Relaxed structures: AgAlSnTe4

In AgAlSnTe4, one Al atom in 5 was replaced by Si, Zn or Hg. All runs used one cell of 35 atoms, in which the atoms and the lattice relaxed.

Si substituting for Al in AgAlSnTe4 (I-4), 1 in 5, relaxed in r2SCAN:
{"group": "I-4", "cell": {"a": 14.242, "c": 11.816}, "sites": [["Ag", "2a", 0, 0, 0], ["Ag", "8g", 0.0984, 0.2983, 0.5019], ["Al", "8g", 0.0985, 0.7991, 0.2499], ["Si", "2d", 0, 0.5, 0.75], ["Sn", "2b", 0, 0, 0.5], ["Sn", "8g", 0.103, 0.3008, 0.9994], ["Te", "8g", 0.0467, 0.1499, 0.6432], ["Te", "8g", 0.0473, 0.6457, 0.3586], ["Te", "8g", 0.0505, 0.647, 0.8553], ["Te", "8g", 0.0533, 0.1493, 0.139], ["Te", "8g", 0.2464, 0.2483, 0.3585]]}

Si substituting for Al in AgAlSnTe4 (I-4), 1 in 5, relaxed in PBEsol:
{"group": "I-4", "cell": {"a": 13.877, "c": 11.752}, "sites": [["Ag", "2a", 0, 0, 0], ["Ag", "8g", 0.0987, 0.2998, 0.5021], ["Al", "8g", 0.0982, 0.7994, 0.2503], ["Si", "2d", 0, 0.5, 0.75], ["Sn", "2b", 0, 0, 0.5], ["Sn", "8g", 0.1029, 0.3003, 0.9998], ["Te", "8g", 0.0417, 0.1542, 0.6456], ["Te", "8g", 0.0437, 0.6404, 0.3556], ["Te", "8g", 0.0539, 0.6522, 0.8524], ["Te", "8g", 0.059, 0.1448, 0.1429], ["Te", "8g", 0.2427, 0.2438, 0.3557]]}

Zn substituting for Al in AgAlSnTe4 (I-4), 1 in 5, relaxed in r2SCAN:
{"group": "I-4", "cell": {"a": 14.022, "c": 11.967}, "sites": [["Ag", "2a", 0, 0, 0], ["Ag", "8g", 0.1018, 0.3017, 0.4982], ["Al", "8g", 0.1005, 0.801, 0.2499], ["Sn", "2b", 0, 0, 0.5], ["Sn", "8g", 0.0967, 0.2998, 0.0003], ["Te", "8g", 0.044, 0.153, 0.6399], ["Te", "8g", 0.0492, 0.6453, 0.3585], ["Te", "8g", 0.0523, 0.6565, 0.8593], ["Te", "8g", 0.0562, 0.1475, 0.1431], ["Te", "8g", 0.2432, 0.7492, 0.6411], ["Zn", "2d", 0, 0.5, 0.75]]}

Zn substituting for Al in AgAlSnTe4 (I-4), 1 in 5, relaxed in PBEsol:
{"group": "I-4", "cell": {"a": 13.68, "c": 11.858}, "sites": [["Ag", "2a", 0, 0, 0], ["Ag", "8g", 0.1019, 0.3006, 0.4984], ["Al", "8g", 0.1006, 0.801, 0.2497], ["Sn", "2b", 0, 0, 0.5], ["Sn", "8g", 0.0963, 0.3002, 0.9998], ["Te", "8g", 0.0385, 0.1569, 0.6436], ["Te", "8g", 0.0449, 0.6404, 0.3557], ["Te", "8g", 0.0566, 0.6609, 0.8553], ["Te", "8g", 0.0614, 0.1439, 0.1455], ["Te", "8g", 0.2377, 0.753, 0.6443], ["Zn", "2d", 0, 0.5, 0.75]]}

Hg substituting for Al in AgAlSnTe4 (I-4), 1 in 5, relaxed in r2SCAN:
{"group": "I-4", "cell": {"a": 14.033, "c": 12.03}, "sites": [["Ag", "2a", 0, 0, 0], ["Ag", "8g", 0.1025, 0.3002, 0.4939], ["Al", "8g", 0.1011, 0.8016, 0.2509], ["Hg", "2d", 0, 0.5, 0.75], ["Sn", "2b", 0, 0, 0.5], ["Sn", "8g", 0.096, 0.2975, 0.0032], ["Te", "8g", 0.0446, 0.1535, 0.6377], ["Te", "8g", 0.0501, 0.6453, 0.3581], ["Te", "8g", 0.056, 0.1456, 0.1458], ["Te", "8g", 0.0568, 0.6667, 0.8662], ["Te", "8g", 0.242, 0.7465, 0.6425]]}

Hg substituting for Al in AgAlSnTe4 (I-4), 1 in 5, relaxed in PBEsol:
{"group": "I-4", "cell": {"a": 13.694, "c": 11.901}, "sites": [["Ag", "2a", 0, 0, 0], ["Ag", "8g", 0.1031, 0.299, 0.4948], ["Al", "8g", 0.1009, 0.8011, 0.2509], ["Hg", "2d", 0, 0.5, 0.75], ["Sn", "2b", 0, 0, 0.5], ["Sn", "8g", 0.0953, 0.2985, 0.0018], ["Te", "8g", 0.0394, 0.1571, 0.6416], ["Te", "8g", 0.0452, 0.6403, 0.3558], ["Te", "8g", 0.061, 0.1425, 0.1475], ["Te", "8g", 0.0616, 0.6716, 0.8609], ["Te", "8g", 0.2363, 0.7503, 0.6461]]}
